Relaxed structures: amorphous Al0.7La0.3O0.91N0.39 on GaN

The learned potential PET-MAD made the insulator by melting and quenching. DFT then relaxed each cell, the stacks only partly.

A periodic stack with two interfaces, and hydrogen caps where the channel is cut (Al37Ga120H18La16N143O54), relaxed in r2SCAN:
388
Lattice="9.5674 5.5237 0 -9.5674 5.5237 0 0 0 47.7871" pbc="T T T"
Ga -4.77 8.254 0.014
Ga 1.594 8.263 0.048
Ga 4.799 8.271 0.042
Ga 1.572 2.759 0.129
Ga -6.412 5.489 0.136
Ga -3.175 5.514 0.051
Ga -0.005 5.519 0.071
Ga 3.208 5.546 0.115
Ga 9.533 5.514 0.053
N -0.036 1.845 0.601
N -4.788 4.603 0.643
N 4.809 4.59 0.577
N 6.394 7.338 0.589
N -3.155 7.377 0.614
N -1.632 10.095 0.589
N -1.591 4.57 0.656
N 1.607 4.601 0.695
N -6.388 7.351 0.683
N -0.017 7.37 0.657
N 3.195 7.376 0.713
N 1.566 10.104 0.703
Ga -3.174 1.834 2.541
Ga -0.021 1.846 2.57
Ga 3.191 1.843 2.624
Ga -4.779 4.6 2.605
Ga -1.593 4.586 2.579
Ga 1.593 4.608 2.63
Ga 4.801 4.605 2.563
Ga -3.174 7.37 2.574
Ga -0.01 7.371 2.594
Ga 3.189 7.373 2.629
Ga -1.61 10.116 2.551
Ga 1.585 10.121 2.626
N 0 0 3.237
N -4.784 2.762 3.237
N -1.595 2.762 3.237
N 1.595 2.762 3.237
N 4.784 2.762 3.237
N -6.378 5.524 3.237
N -3.189 5.524 3.237
N 0 5.524 3.237
N 3.189 5.524 3.237
N 6.378 5.524 3.237
N -1.595 8.286 3.237
N 1.595 8.286 3.237
Ga 0 0 5.194
Ga -4.784 2.762 5.194
Ga -1.595 2.762 5.194
Ga 1.595 2.762 5.194
Ga 4.784 2.762 5.194
Ga -6.378 5.524 5.194
Ga -3.189 5.524 5.194
Ga 0 5.524 5.194
Ga 3.189 5.524 5.194
Ga 6.378 5.524 5.194
Ga -1.595 8.286 5.194
Ga 1.595 8.286 5.194
N -3.189 1.841 5.835
N 0 1.841 5.835
N 3.189 1.841 5.835
N -7.973 4.603 5.835
N -4.784 4.603 5.835
N -1.595 4.603 5.835
N 1.595 4.603 5.835
N 4.784 4.603 5.835
N 7.973 4.603 5.835
N -3.189 7.365 5.835
N 0 7.365 5.835
N 3.189 7.365 5.835
Ga -3.189 1.841 7.792
Ga 0 1.841 7.792
Ga 3.189 1.841 7.792
Ga -7.973 4.603 7.792
Ga -4.784 4.603 7.792
Ga -1.595 4.603 7.792
Ga 1.595 4.603 7.792
Ga 4.784 4.603 7.792
Ga 7.973 4.603 7.792
Ga -3.189 7.365 7.792
Ga 0 7.365 7.792
Ga 3.189 7.365 7.792
N 0 0 8.432
N -4.784 2.762 8.432
N -1.595 2.762 8.432
N 1.595 2.762 8.432
N 4.784 2.762 8.432
N -6.378 5.524 8.432
N -3.189 5.524 8.432
N 0 5.524 8.432
N 3.189 5.524 8.432
N 6.378 5.524 8.432
N -1.595 8.286 8.432
N 1.595 8.286 8.432
Ga 0 0 10.389
Ga -4.784 2.762 10.389
Ga -1.595 2.762 10.389
Ga 1.595 2.762 10.389
Ga 4.784 2.762 10.389
Ga -6.378 5.524 10.389
Ga -3.189 5.524 10.389
Ga 0 5.524 10.389
Ga 3.189 5.524 10.389
Ga 6.378 5.524 10.389
Ga -1.595 8.286 10.389
Ga 1.595 8.286 10.389
N -3.189 1.841 11.029
N 0 1.841 11.029
N 3.189 1.841 11.029
N -7.973 4.603 11.029
N -4.784 4.603 11.029
N -1.595 4.603 11.029
N 1.595 4.603 11.029
N 4.784 4.603 11.029
N 7.973 4.603 11.029
N -3.189 7.365 11.029
N 0 7.365 11.029
N 3.189 7.365 11.029
H -3.189 1.841 12.049
H 0 1.841 12.049
H 3.189 1.841 12.049
H -7.973 4.603 12.049
H -1.595 4.603 12.049
H 4.784 4.603 12.049
H -3.189 7.365 12.049
H 0 7.365 12.049
H 3.189 7.365 12.049
H -3.189 1.841 16.009
H 0 1.841 16.009
H 3.189 1.841 16.009
H -7.973 4.603 16.009
H -1.595 4.603 16.009
H 4.784 4.603 16.009
H -3.189 7.365 16.009
H 0 7.365 16.009
H 3.189 7.365 16.009
N -3.189 1.841 17.029
N 0 1.841 17.029
N 3.189 1.841 17.029
N -7.973 4.603 17.029
N -4.784 4.603 17.029
N -1.595 4.603 17.029
N 1.595 4.603 17.029
N 4.784 4.603 17.029
N 7.973 4.603 17.029
N -3.189 7.365 17.029
N 0 7.365 17.029
N 3.189 7.365 17.029
Ga 0 0 17.669
Ga -4.784 2.762 17.669
Ga -1.595 2.762 17.669
Ga 1.595 2.762 17.669
Ga 4.784 2.762 17.669
Ga -6.378 5.524 17.669
Ga -3.189 5.524 17.669
Ga 0 5.524 17.669
Ga 3.189 5.524 17.669
Ga 6.378 5.524 17.669
Ga -1.595 8.286 17.669
Ga 1.595 8.286 17.669
N 0 0 19.626
N -4.784 2.762 19.626
N -1.595 2.762 19.626
N 1.595 2.762 19.626
N 4.784 2.762 19.626
N -6.378 5.524 19.626
N -3.189 5.524 19.626
N 0 5.524 19.626
N 3.189 5.524 19.626
N 6.378 5.524 19.626
N -1.595 8.286 19.626
N 1.595 8.286 19.626
Ga -3.189 1.841 20.266
Ga 0 1.841 20.266
Ga 3.189 1.841 20.266
Ga -7.973 4.603 20.266
Ga -4.784 4.603 20.266
Ga -1.595 4.603 20.266
Ga 1.595 4.603 20.266
Ga 4.784 4.603 20.266
Ga 7.973 4.603 20.266
Ga -3.189 7.365 20.266
Ga 0 7.365 20.266
Ga 3.189 7.365 20.266
N -3.189 1.841 22.223
N 0 1.841 22.223
N 3.189 1.841 22.223
N -7.973 4.603 22.223
N -4.784 4.603 22.223
N -1.595 4.603 22.223
N 1.595 4.603 22.223
N 4.784 4.603 22.223
N 7.973 4.603 22.223
N -3.189 7.365 22.223
N 0 7.365 22.223
N 3.189 7.365 22.223
Ga 0 0 22.863
Ga -4.784 2.762 22.863
Ga -1.595 2.762 22.863
Ga 1.595 2.762 22.863
Ga 4.784 2.762 22.863
Ga -6.378 5.524 22.863
Ga -3.189 5.524 22.863
Ga 0 5.524 22.863
Ga 3.189 5.524 22.863
Ga 6.378 5.524 22.863
Ga -1.595 8.286 22.863
Ga 1.595 8.286 22.863
N 0 0 24.82
N -4.784 2.762 24.82
N -1.595 2.762 24.82
N 1.595 2.762 24.82
N 4.784 2.762 24.82
N -6.378 5.524 24.82
N -3.189 5.524 24.82
N 0 5.524 24.82
N 3.189 5.524 24.82
N 6.378 5.524 24.82
N -1.595 8.286 24.82
N 1.595 8.286 24.82
Ga -7.976 4.609 25.443
Ga -4.775 4.611 25.436
Ga -3.188 7.367 25.447
Ga 3.187 7.358 25.435
Ga -0.009 1.845 25.501
Ga 3.193 1.857 25.454
Ga -1.599 4.596 25.476
Ga 1.588 4.596 25.471
Ga 4.793 4.622 25.483
Ga 7.969 4.617 25.486
Ga 0 7.351 25.453
Ga 6.386 7.359 25.481
N 3.223 1.902 27.409
N -7.953 4.62 27.372
N -4.756 4.635 27.362
N -1.614 4.595 27.414
N 1.57 4.562 27.433
N 4.8 4.679 27.445
N 0.012 7.319 27.409
N 3.174 7.339 27.369
N -3.169 7.411 27.378
N 6.37 7.367 27.423
N -0.02 1.85 27.486
N 7.982 4.638 27.455
Ga -4.822 2.791 27.932
Ga 4.825 2.837 28.019
Ga -6.335 5.545 27.959
Ga 3.158 5.517 28.045
Ga -1.552 8.301 27.969
Ga 1.618 8.288 27.964
Ga 1.604 2.717 28.075
Ga -9.523 5.516 28.109
Ga -0.032 5.475 28.073
Ga -3.185 5.569 28.075
Ga -1.651 2.79 28.168
Ga 6.398 5.565 28.208
O 5.331 3.104 29.802
O -6.3 5.76 29.756
O 1.507 8.317 29.783
O 4.593 8.34 29.756
O -0.054 4.99 29.946
O 2.837 5.327 29.871
N -2.992 5.782 29.936
O -1.384 8.342 29.878
O 1.646 2.587 30.077
N -1.907 2.777 30.108
N -9.391 5.47 30.064
N 6.509 5.806 30.208
Al -2.914 7.551 30.479
Al 0.13 9.113 30.548
Al 1.515 4.331 30.565
Al 5.952 7.595 30.575
Al -1.257 1.023 30.723
Al -7.722 6.289 30.658
Al -1.701 4.603 30.762
Al 5.699 4.368 31.098
La -4.742 4.96 31.492
La 2.662 7.131 31.514
O 5.133 8.024 32.112
N -3.186 8.365 32.118
O 1.605 4.971 32.189
O -7.05 5.624 32.161
O 0.5 8.494 32.15
O -0.887 1.203 32.369
N -2.326 4.998 32.449
O 4.83 4.966 32.58
Al 5.277 3.494 33.48
La -1.347 7.429 33.454
O 2.77 7.576 33.911
Al -0.622 1.745 33.972
La 1.566 9.918 33.95
Al -2.332 4.492 34.244
La 5.331 7.064 34.184
O 1.147 1.707 34.282
O -0.747 3.523 34.342
La 1.416 4.237 34.335
N 4.145 2.665 34.703
O -0.415 9.264 34.73
O -3.04 9.084 34.836
N 7.652 6.344 34.984
N -2.649 6.15 35.1
Al 2.615 1.715 35.292
N -3.254 3.384 35.448
Al 7.847 4.602 35.462
Al -3.78 7.494 35.473
Al 2.435 7.217 35.631
O -6.815 5.573 35.684
O 1.04 6.123 35.762
O 3.937 6.478 36.173
Al -2.198 2.104 36.269
O 2.058 8.654 36.433
N 2.29 2.979 36.631
Al 4.066 3.445 36.795
Al -7.058 4.613 37.154
La -3.244 5.182 37.323
Al 0.23 6.112 37.348
N -4.171 7.615 37.251
O -1.701 9.983 37.312
N -0.772 1.941 37.426
Al 0.756 2.952 37.627
O -1.142 7.106 37.74
O 6.26 7.256 37.737
O -0.153 4.474 37.804
Al 4.713 6.364 37.763
N 4.928 4.566 38.042
O -5.574 4.942 38.022
Al 9.002 5.733 38.039
Al -3.132 8.986 38.042
O -8.529 5.04 38.108
O 1.252 6.546 38.739
Al -2.005 2.09 38.918
La -5.9 6.895 39.196
O 1.352 2.515 39.257
O 4.082 6.871 39.328
La -0.157 8.459 39.304
O -2.587 8.754 39.727
N -1.053 0.668 39.83
Al 2.47 6.818 39.99
O -3.961 6.028 40.172
N -2.319 3.232 40.306
La 0.087 4.562 40.3
Al 0.676 1.287 40.404
La 5.065 5.091 40.678
O 1.795 8.299 40.676
O -7.365 6.074 40.891
Al -3.102 7.506 40.917
N -1.555 6.132 40.997
O 4.718 2.862 41.12
Al -3.054 4.768 41.088
N 2.465 5.417 41.202
Al -1.563 1.823 41.412
N 0.136 2.434 41.755
La 2.404 2.885 42.329
La -6.705 4.132 42.273
O -4.106 4.481 42.536
O 6.982 6.426 42.527
Al -1.139 6.644 42.686
O -2.444 7.951 42.676
Al 2.166 6.239 42.867
O 0.439 7.027 43.419
N 3.407 7.44 43.503
O 1.117 10.127 43.685
O 1.963 4.686 43.765
O -1.746 5.416 43.77
O -6.185 6.979 43.804
La -3.531 2.498 44.176
La -3.814 6.646 44.225
La 8.068 4.847 44.326
Al 0.167 7.277 45.244
Al 3.151 7.389 45.308
Al -1.479 4.711 45.361
Al 1.48 10.076 45.379
Al 1.673 4.652 45.46
Al -6.516 7.273 45.485
N -1.76 2.943 45.666
O -1.331 8.153 45.726
O 6.545 5.511 45.753
N 0.108 5.521 45.941
N 1.611 8.284 45.911
O 1.867 2.956 46.016
O -2.994 5.482 46.015
O -4.938 7.84 46.007
O 4.568 8.152 46.012
O 0.035 10.843 46.019
O -6.775 5.604 46.053
O 2.973 5.724 46.054
Ga -1.629 2.75 47.53
Ga 6.39 5.53 47.598
Ga -1.57 8.273 47.655

A periodic stack with two interfaces, and hydrogen caps where the channel is cut (Al37Ga120H18La16N143O54), relaxed in r2SCAN:
388
Lattice="9.5674 5.5237 0 -9.5674 5.5237 0 0 0 47.7568" pbc="T T T"
Ga -4.805 2.793 0.037
Ga 1.591 8.256 -0.004
Ga -1.608 2.795 0.059
Ga 4.795 2.784 0.14
Ga -9.564 5.521 0.081
Ga 0.028 5.532 0.123
Ga 3.254 5.558 0.147
Ga 1.621 2.772 0.212
N -4.78 4.673 0.529
N -3.131 7.381 0.59
N -1.59 10.128 0.614
N 1.612 10.109 0.59
N -3.196 1.898 0.662
N -0.013 1.853 0.698
N -1.59 4.63 0.652
N 1.625 4.634 0.73
N 4.844 4.636 0.719
N -6.368 7.338 0.671
N 0.005 7.379 0.651
N 3.184 7.407 0.705
Ga -4.786 4.624 2.529
Ga -0.011 1.839 2.631
Ga -7.96 4.601 2.561
Ga -1.603 4.607 2.605
Ga 4.799 4.61 2.625
Ga -6.371 7.348 2.606
Ga -3.166 7.365 2.556
Ga -0.003 7.38 2.587
Ga 3.185 7.376 2.625
Ga 6.373 7.365 2.595
Ga -1.603 10.118 2.562
Ga 1.598 4.613 2.652
N 0 0 3.237
N -4.784 2.762 3.237
N -1.595 2.762 3.237
N 1.595 2.762 3.237
N 4.784 2.762 3.237
N -6.378 5.524 3.237
N -3.189 5.524 3.237
N 0 5.524 3.237
N 3.189 5.524 3.237
N 6.378 5.524 3.237
N -1.595 8.286 3.237
N 1.595 8.286 3.237
Ga 0 0 5.194
Ga -4.784 2.762 5.194
Ga -1.595 2.762 5.194
Ga 1.595 2.762 5.194
Ga 4.784 2.762 5.194
Ga -6.378 5.524 5.194
Ga -3.189 5.524 5.194
Ga 0 5.524 5.194
Ga 3.189 5.524 5.194
Ga 6.378 5.524 5.194
Ga -1.595 8.286 5.194
Ga 1.595 8.286 5.194
N -3.189 1.841 5.835
N 0 1.841 5.835
N 3.189 1.841 5.835
N -7.973 4.603 5.835
N -4.784 4.603 5.835
N -1.595 4.603 5.835
N 1.595 4.603 5.835
N 4.784 4.603 5.835
N 7.973 4.603 5.835
N -3.189 7.365 5.835
N 0 7.365 5.835
N 3.189 7.365 5.835
Ga -3.189 1.841 7.792
Ga 0 1.841 7.792
Ga 3.189 1.841 7.792
Ga -7.973 4.603 7.792
Ga -4.784 4.603 7.792
Ga -1.595 4.603 7.792
Ga 1.595 4.603 7.792
Ga 4.784 4.603 7.792
Ga 7.973 4.603 7.792
Ga -3.189 7.365 7.792
Ga 0 7.365 7.792
Ga 3.189 7.365 7.792
N 0 0 8.432
N -4.784 2.762 8.432
N -1.595 2.762 8.432
N 1.595 2.762 8.432
N 4.784 2.762 8.432
N -6.378 5.524 8.432
N -3.189 5.524 8.432
N 0 5.524 8.432
N 3.189 5.524 8.432
N 6.378 5.524 8.432
N -1.595 8.286 8.432
N 1.595 8.286 8.432
Ga 0 0 10.389
Ga -4.784 2.762 10.389
Ga -1.595 2.762 10.389
Ga 1.595 2.762 10.389
Ga 4.784 2.762 10.389
Ga -6.378 5.524 10.389
Ga -3.189 5.524 10.389
Ga 0 5.524 10.389
Ga 3.189 5.524 10.389
Ga 6.378 5.524 10.389
Ga -1.595 8.286 10.389
Ga 1.595 8.286 10.389
N -3.189 1.841 11.029
N 0 1.841 11.029
N 3.189 1.841 11.029
N -7.973 4.603 11.029
N -4.784 4.603 11.029
N -1.595 4.603 11.029
N 1.595 4.603 11.029
N 4.784 4.603 11.029
N 7.973 4.603 11.029
N -3.189 7.365 11.029
N 0 7.365 11.029
N 3.189 7.365 11.029
H -3.189 1.841 12.049
H 0 1.841 12.049
H 3.189 1.841 12.049
H -7.973 4.603 12.049
H -1.595 4.603 12.049
H 4.784 4.603 12.049
H -3.189 7.365 12.049
H 0 7.365 12.049
H 3.189 7.365 12.049
H -3.189 1.841 16.009
H 0 1.841 16.009
H 3.189 1.841 16.009
H -7.973 4.603 16.009
H -1.595 4.603 16.009
H 4.784 4.603 16.009
H -3.189 7.365 16.009
H 0 7.365 16.009
H 3.189 7.365 16.009
N -3.189 1.841 17.029
N 0 1.841 17.029
N 3.189 1.841 17.029
N -7.973 4.603 17.029
N -4.784 4.603 17.029
N -1.595 4.603 17.029
N 1.595 4.603 17.029
N 4.784 4.603 17.029
N 7.973 4.603 17.029
N -3.189 7.365 17.029
N 0 7.365 17.029
N 3.189 7.365 17.029
Ga 0 0 17.669
Ga -4.784 2.762 17.669
Ga -1.595 2.762 17.669
Ga 1.595 2.762 17.669
Ga 4.784 2.762 17.669
Ga -6.378 5.524 17.669
Ga -3.189 5.524 17.669
Ga 0 5.524 17.669
Ga 3.189 5.524 17.669
Ga 6.378 5.524 17.669
Ga -1.595 8.286 17.669
Ga 1.595 8.286 17.669
N 0 0 19.626
N -4.784 2.762 19.626
N -1.595 2.762 19.626
N 1.595 2.762 19.626
N 4.784 2.762 19.626
N -6.378 5.524 19.626
N -3.189 5.524 19.626
N 0 5.524 19.626
N 3.189 5.524 19.626
N 6.378 5.524 19.626
N -1.595 8.286 19.626
N 1.595 8.286 19.626
Ga -3.189 1.841 20.266
Ga 0 1.841 20.266
Ga 3.189 1.841 20.266
Ga -7.973 4.603 20.266
Ga -4.784 4.603 20.266
Ga -1.595 4.603 20.266
Ga 1.595 4.603 20.266
Ga 4.784 4.603 20.266
Ga 7.973 4.603 20.266
Ga -3.189 7.365 20.266
Ga 0 7.365 20.266
Ga 3.189 7.365 20.266
N -3.189 1.841 22.223
N 0 1.841 22.223
N 3.189 1.841 22.223
N -7.973 4.603 22.223
N -4.784 4.603 22.223
N -1.595 4.603 22.223
N 1.595 4.603 22.223
N 4.784 4.603 22.223
N 7.973 4.603 22.223
N -3.189 7.365 22.223
N 0 7.365 22.223
N 3.189 7.365 22.223
Ga 0 0 22.863
Ga -4.784 2.762 22.863
Ga -1.595 2.762 22.863
Ga 1.595 2.762 22.863
Ga 4.784 2.762 22.863
Ga -6.378 5.524 22.863
Ga -3.189 5.524 22.863
Ga 0 5.524 22.863
Ga 3.189 5.524 22.863
Ga 6.378 5.524 22.863
Ga -1.595 8.286 22.863
Ga 1.595 8.286 22.863
N 0 0 24.82
N -4.784 2.762 24.82
N -1.595 2.762 24.82
N 1.595 2.762 24.82
N 4.784 2.762 24.82
N -6.378 5.524 24.82
N -3.189 5.524 24.82
N 0 5.524 24.82
N 3.189 5.524 24.82
N 6.378 5.524 24.82
N -1.595 8.286 24.82
N 1.595 8.286 24.82
Ga 3.177 1.839 25.444
Ga -4.791 4.603 25.436
Ga -1.6 4.601 25.447
Ga 4.778 4.604 25.45
Ga 3.192 7.355 25.438
Ga 1.589 10.127 25.439
Ga -3.179 1.843 25.485
Ga 0.002 1.838 25.468
Ga 1.6 4.599 25.477
Ga -3.176 7.375 25.483
Ga -0.013 7.367 25.472
Ga -1.591 10.114 25.461
N -3.175 1.841 27.449
N 0.017 1.813 27.409
N 3.138 1.815 27.382
N -4.83 4.59 27.361
N -1.622 4.618 27.375
N 4.746 4.577 27.381
N 3.191 7.317 27.387
N -0.01 7.351 27.436
N -1.581 10.082 27.382
N 1.566 10.088 27.379
N 1.595 4.587 27.455
N -3.173 7.388 27.457
Ga 1.616 8.251 27.939
Ga -6.435 5.505 28.012
Ga -3.225 5.513 27.981
Ga -0.035 5.497 28.001
Ga 6.385 5.473 28.022
Ga -4.829 8.246 27.96
Ga 4.767 8.268 27.987
Ga -0.028 11.025 28.016
Ga 1.573 2.742 28.087
Ga -1.55 2.788 28.122
Ga 3.199 5.504 28.079
Ga -1.573 8.301 28.224
O 4.37 2.754 29.808
O -5.012 2.894 29.845
N 6.413 5.177 29.843
O -3.636 5.522 29.771
N -1.28 2.967 29.93
N -6.593 5.488 29.943
O 0.086 5.542 29.878
O 1.696 8.18 29.877
O 0.003 10.709 29.875
O 1.621 2.821 30.02
O 3.491 5.598 29.994
N -1.291 8.267 30.184
Al -4.999 4.59 30.384
Al 4.865 4.405 30.493
Al 0.146 3.796 30.641
Al 0.213 7.237 30.555
Al 1.5 10.021 30.571
Al 2.985 1.771 30.673
Al 7.998 4.62 30.718
La -2.885 1.913 31.04
Al 2.992 7 31.061
La -3.117 7.133 31.441
O 1.323 6.652 31.835
N 5.314 3.754 32.104
O -4.507 4.542 32.067
O 7.722 5.623 32.146
O 1.277 9.549 32.184
O 0.096 4.035 32.405
N -6.193 6.988 32.401
N 3.977 7.256 32.547
Al 0.389 5.652 33.028
O -1.099 6.66 32.965
Al 4.379 2.72 33.278
Al -4.691 3.146 33.255
Al -5.279 5.667 33.314
O -3.062 2.472 33.431
La 5.595 5.525 33.621
N -3.923 6.884 33.871
La 1.724 8.326 33.956
N -5.686 4.197 34.378
Al -2.099 7.109 34.383
La -0.963 2.614 34.524
O 1.283 5.908 34.499
O 3.966 3.792 34.577
O -2 8.834 34.797
O -0.59 0.403 35.236
Al 7.756 4.782 35.725
O -1.809 6.011 35.713
O 0.958 2.788 35.922
La 2.423 4.496 36.044
N 6.144 5.845 36.051
O -2.548 3.382 36.212
Al -6.009 4.007 36.16
O 1.84 9.063 36.326
La -4.358 7.06 36.393
La -8.363 6.047 36.725
Al 6.026 7.545 36.836
O -6.036 5.62 36.879
O 4.344 8.142 36.927
Al -2.139 4.943 37.075
O 4.633 3.531 37.316
O -1.851 9.75 37.404
Al 5.947 4.703 37.532
N -2.976 6.257 38.131
O 0.532 6.608 38.419
O -1.395 4.093 38.47
O 2.703 5.174 38.482
O 6.489 7.293 38.529
La 2.621 7.444 38.542
La -1.208 7.884 38.683
O -9.162 5.627 38.757
O 5.976 4.597 39.298
O 1.87 2.396 39.494
Al -2.519 3.117 39.471
La 0.521 4.461 39.638
La 4.019 3.498 39.715
La 7.881 5.638 39.947
Al -3.243 5.894 39.911
Al -8.117 6.298 40
O -3.815 4.17 40.153
O -4.564 6.896 40.487
O -1.387 2.425 40.572
O -1.629 6.275 40.692
O 3.562 7.904 40.788
N -6.967 5.1 40.871
N -0.405 8.917 40.969
Al -5.404 3.994 41.106
O 0.284 0.645 41.379
O 3.682 5.117 41.496
O 1.217 6.312 41.522
Al -5.768 6.352 41.657
Al -0.513 7.26 41.718
Al 0.869 9.988 41.838
Al 3.022 6.693 41.933
O 0.243 3.632 42.133
Al -0.708 1.951 42.242
N 3.31 2.315 42.554
O -4.922 5.003 42.555
Al 3.727 4.097 42.912
Al 0.666 5.242 42.888
N -2.254 1.31 42.981
Al 1.627 2.758 43.107
N -0.427 6.613 43.542
O 3.447 7.219 43.543
N 0.758 9.657 43.654
N 0.549 1.561 43.84
O 5.185 4.167 43.808
N 2.055 4.455 43.761
La 7.622 4.809 44.119
La -3.36 2.619 44.396
La -4.856 6.634 44.618
Al -8.205 5.52 44.713
Al 0.352 8.188 44.658
Al -1.286 6.339 45.219
Al 3.207 7.239 45.274
Al -0.012 2.031 45.489
Al 1.698 4.636 45.532
Al 4.835 4.634 45.493
N -6.604 5.708 45.63
O -2.845 5.609 45.745
N -1.225 8.136 45.692
N 6.294 5.675 45.818
O 1.684 7.961 45.847
O -1.517 2.768 45.941
O 0.034 0.29 45.996
O 0.122 5.436 45.981
N 3.239 5.514 46.006
O 4.492 8.211 45.971
O 1.336 3.006 46.145
O 4.723 2.957 46.077
Ga -6.431 5.547 47.51
Ga -1.544 8.323 47.561
Ga -3.141 5.553 47.678
Ga 6.422 5.597 47.676
